Relaxed crystal structures

V2ReRu9 (R3m), relaxed in r2SCAN:
{"group": "R3m", "cell": {"a": 5.401, "c": 19.327}, "sites": [["V", "3a", 0, 0, 0], ["V", "3a", 0, 0, 0.2272], ["Re", "3a", 0, 0, 0.4436], ["Ru", "9b", 0.1663, 0.8337, 0.3355], ["Ru", "9b", 0.1675, 0.8325, 0.5554], ["Ru", "9b", 0.171, 0.829, 0.7776]]}

VRu4Be3 (Im-3m), relaxed in r2SCAN:
{"group": "Im-3m", "cell": {"a": 5.671}, "sites": [["V", "2a", 0, 0, 0], ["Be", "6b", 0, 0.5, 0.5], ["Ru", "8c", 0.25, 0.25, 0.25]]}

VNiRu3Be3 (R-3m), relaxed in r2SCAN:
{"group": "R-3m", "cell": {"a": 7.946, "c": 4.84}, "sites": [["V", "3a", 0, 0, 0], ["Ni", "3b", 0, 0, 0.5], ["Ru", "9d", 0.5, 0, 0.5], ["Be", "9e", 0.5, 0, 0]]}

VRu3IrBe3 (R-3m), relaxed in r2SCAN:
{"group": "R-3m", "cell": {"a": 7.988, "c": 4.977}, "sites": [["V", "3a", 0, 0, 0], ["Ir", "3b", 0, 0, 0.5], ["Ru", "9d", 0.5, 0, 0.5], ["Be", "9e", 0.5, 0, 0]]}

VRu3PtBe3 (R-3m), relaxed in r2SCAN:
{"group": "R-3m", "cell": {"a": 7.979, "c": 5.041}, "sites": [["V", "3a", 0, 0, 0], ["Pt", "3b", 0, 0, 0.5], ["Ru", "9d", 0.5, 0, 0.5], ["Be", "9e", 0.5, 0, 0]]}

V3Co2Ru4Be3 (P3m1), relaxed in r2SCAN:
{"group": "P3m1", "cell": {"a": 4.02, "c": 9.849}, "sites": [["Ru", "1a", 0, 0, 0], ["Be", "1b", "1/3", "2/3", 0.0823], ["Co", "1c", "2/3", "1/3", 0.1641], ["V", "1a", 0, 0, 0.2479], ["Ru", "1b", "1/3", "2/3", 0.3281], ["Be", "1c", "2/3", "1/3", 0.4131], ["Ru", "1a", 0, 0, 0.5017], ["V", "1b", "1/3", "2/3", 0.5876], ["Ru", "1c", "2/3", "1/3", 0.6746], ["Be", "1a", 0, 0, 0.7554], ["Co", "1b", "1/3", "2/3", 0.8379], ["V", "1c", "2/3", "1/3", 0.9189]]}

V3Co2Ru4Be3 (P-3m1), relaxed in r2SCAN:
{"group": "P-3m1", "cell": {"a": 4.017, "c": 9.874}, "sites": [["V", "1a", 0, 0, 0], ["Co", "2d", "1/3", "2/3", 0.0768], ["Be", "2d", "2/3", "1/3", 0.1574], ["Ru", "2c", 0, 0, 0.2414], ["V", "2d", "1/3", "2/3", 0.3298], ["Ru", "2d", "2/3", "1/3", 0.4138], ["Be", "1b", 0, 0, 0.5]]}
